Relaxed surfaces of SiZrSe (P4/nmm)

Miller indices refer to the conventional cell with roughly a = 3.6 Å, c = 8.4 Å. A slab's termination, or an adsorbate's site, needn't be the most stable one. Unless it was free, the lattice is the bulk crystal's, which may come from another functional.

A (001) slab (4 Se, 4 Si and 4 Zr atoms), relaxed in r2SCAN:
12
Lattice="3.6082 0 0 0 3.6082 0 0 0 30.0421" pbc="T T F"
Se 2.706 2.706 7.425
Zr 0.902 0.902 8.556
Si 2.706 0.902 10.705
Si 0.902 2.706 10.705
Zr 2.706 2.706 12.868
Se 0.902 0.902 13.908
Se 2.706 2.706 16.134
Zr 0.902 0.902 17.174
Si 2.706 0.902 19.337
Si 0.902 2.706 19.337
Zr 2.706 2.706 21.486
Se 0.902 0.902 22.617

A (111) slab (10 Se, 10 Si and 10 Zr atoms), relaxed in r2SCAN:
30
Lattice="5.1027 0 0 2.5514 9.0065 0 0 0 26.0123" pbc="T T F"
Se 2.551 2.559 7.51
Zr 5.103 1.751 7.802
Si 3.837 8.332 8.173
Si 6.368 8.332 8.173
Se 5.103 4.918 8.269
Zr 2.551 5.873 8.745
Zr 2.551 1.051 10.003
Se 5.103 2.08 10.352
Si 3.819 7.595 10.544
Si 6.386 7.595 10.544
Se 2.551 4.136 10.8
Zr 5.103 5.12 11.106
Zr 5.103 0.271 12.454
Se 2.551 1.278 12.714
Si 3.832 6.838 13.006
Si 6.373 6.838 13.006
Se 5.103 3.392 13.298
Zr 2.551 4.399 13.558
Zr 5.103 8.557 14.906
Se 5.103 0.534 15.212
Si 3.819 6.081 15.468
Si 6.386 6.081 15.468
Se 2.551 2.59 15.66
Zr 5.103 3.619 16.009
Zr 2.551 7.803 17.267
Se 5.103 8.758 17.743
Si 3.837 5.344 17.839
Si 6.368 5.344 17.839
Zr 2.551 2.919 18.21
Se 5.103 2.111 18.502

A (113) slab (12 Se, 12 Si and 12 Zr atoms), relaxed in r2SCAN:
36
Lattice="5.1027 0 0 2.5514 11.5409 0 0 0 26.8856" pbc="T T F"
Se 5.103 3.4 7.549
Zr 2.551 4.103 8.341
Si 3.835 6.521 8.807
Si 6.37 6.521 8.807
Se 2.551 1.615 9.348
Zr 2.551 8.835 9.414
Se 5.103 9.605 9.444
Zr 5.103 2.435 10.079
Si 1.29 4.872 10.667
Si 3.813 4.872 10.667
Se 2.551 11.427 11.131
Zr 5.103 7.313 11.208
Zr 2.551 0.664 11.925
Se 2.551 8.074 11.882
Si 1.275 3.112 12.528
Si 3.828 3.112 12.528
Zr 2.551 5.563 13.104
Se 5.103 9.692 13.069
Se 5.103 6.318 13.817
Zr 2.551 10.446 13.781
Si 1.276 1.356 14.358
Si 3.827 1.356 14.358
Zr 5.103 3.805 14.961
Se 2.551 7.936 15.003
Zr 5.103 8.697 15.677
Se 2.551 4.583 15.755
Si 3.813 11.138 16.219
Si 6.393 11.138 16.219
Zr 2.551 2.034 16.807
Se 5.103 6.404 17.442
Se 5.103 2.854 17.537
Zr 2.551 7.175 17.472
Si 3.835 9.489 18.078
Si 6.37 9.489 18.078
Zr 5.103 0.365 18.544
Se 2.551 1.069 19.337

A (101) slab (10 Se, 10 Si and 10 Zr atoms), relaxed in r2SCAN:
30
Lattice="3.6082 0 0 0 9.3609 0 0 0 30.8428" pbc="T T F"
Se 2.706 1.982 7.425
Si 2.706 7.481 7.918
Zr 0.902 0.395 8.674
Zr 2.706 4.906 8.844
Si 0.902 6.964 9.501
Se 0.902 3.266 10.025
Se 2.706 0.518 10.771
Si 2.706 6.225 11.269
Zr 2.706 3.544 12.101
Zr 0.902 8.236 12.075
Si 0.902 5.551 12.907
Se 0.902 1.876 13.348
Se 2.706 8.497 14.149
Si 2.706 4.835 14.602
Zr 2.706 2.144 15.425
Zr 0.902 6.842 15.417
Si 0.902 4.152 16.241
Se 0.902 0.49 16.694
Se 2.706 7.11 17.495
Si 2.706 3.435 17.936
Zr 0.902 5.442 18.742
Zr 2.706 0.751 18.767
Si 0.902 2.761 19.574
Se 0.902 8.469 20.071
Se 2.706 5.72 20.818
Si 2.706 2.022 21.342
Zr 0.902 4.08 21.999
Zr 2.706 8.592 22.169
Si 0.902 1.505 22.925
Se 0.902 7.005 23.418

A (212) slab (14 Se, 14 Si and 14 Zr atoms), relaxed in r2SCAN:
42
Lattice="8.0681 0 0 1.6136 9.2208 0 0 0 25.6067" pbc="T T F"
Se 8.534 7.484 7.398
Si 7.803 1.914 7.955
Zr 2.669 8.638 8.19
Zr 8.588 4.43 8.715
Se 5.229 8.188 8.744
Si 2.012 2.096 8.764
Se 2.923 5.628 8.931
Zr 6.036 0.061 9.376
Si 4.406 2.39 9.415
Si 6.853 2.674 10.098
Zr 5.199 4.964 10.198
Se 7.628 6.233 10.467
Se 1.957 8.565 10.646
Si 1.204 2.947 10.931
Zr 2.836 0.585 10.959
Zr 2.02 5.582 11.617
Si 3.635 3.212 11.671
Se 4.446 6.845 12.019
Se 6.88 9.176 12.013
Si 6.033 3.516 12.429
Zr 7.647 1.239 12.484
Zr 6.875 6.103 13.123
Si 8.489 3.826 13.178
Se 2.009 0.497 13.588
Se 9.256 7.386 13.594
Si 2.819 4.129 13.936
Zr 4.434 1.759 13.99
Zr 3.619 6.756 14.648
Si 5.251 4.395 14.676
Se 6.111 7.997 14.961
Se 6.895 1.109 15.14
Zr 1.255 2.378 15.408
Si 7.669 4.668 15.509
Si 2.049 4.951 16.192
Zr 8.486 7.281 16.23
Se 3.531 1.714 16.676
Si 4.443 5.246 16.843
Zr 5.934 2.912 16.892
Se 2.839 8.375 16.863
Zr 5.399 7.925 17.417
Si 6.719 5.428 17.652
Se 7.602 9.079 18.209
